Relaxed crystal structures

Mn3(AsO4)2 (P21/c), relaxed in HSE06:
{"group": "P2_1/c", "cell": {"a": 5.435, "b": 6.877, "c": 10.154, "beta": 115.54}, "sites": [["Mn", "2a", 0, 0, 0], ["Mn", "4e", 0.2764, 0.1475, 0.3768], ["As", "4e", 0.3497, 0.6577, 0.3082], ["O", "4e", 0.1179, 0.6986, 0.1359], ["O", "4e", 0.2366, 0.0314, 0.8727], ["O", "4e", 0.3382, 0.1175, 0.1861], ["O", "4e", 0.3823, 0.653, 0.9198]]}

Mn2Ge3O8 (P4332), relaxed in HSE06:
{"group": "P4_332", "cell": {"a": 8.375}, "sites": [["Mn", "8c", 0.0105, 0.0105, 0.0105], ["Ge", "12d", 0.125, 0.381, 0.869], ["O", "8c", 0.3829, 0.3829, 0.3829], ["O", "24e", 0.0849, 0.1447, 0.4012]]}
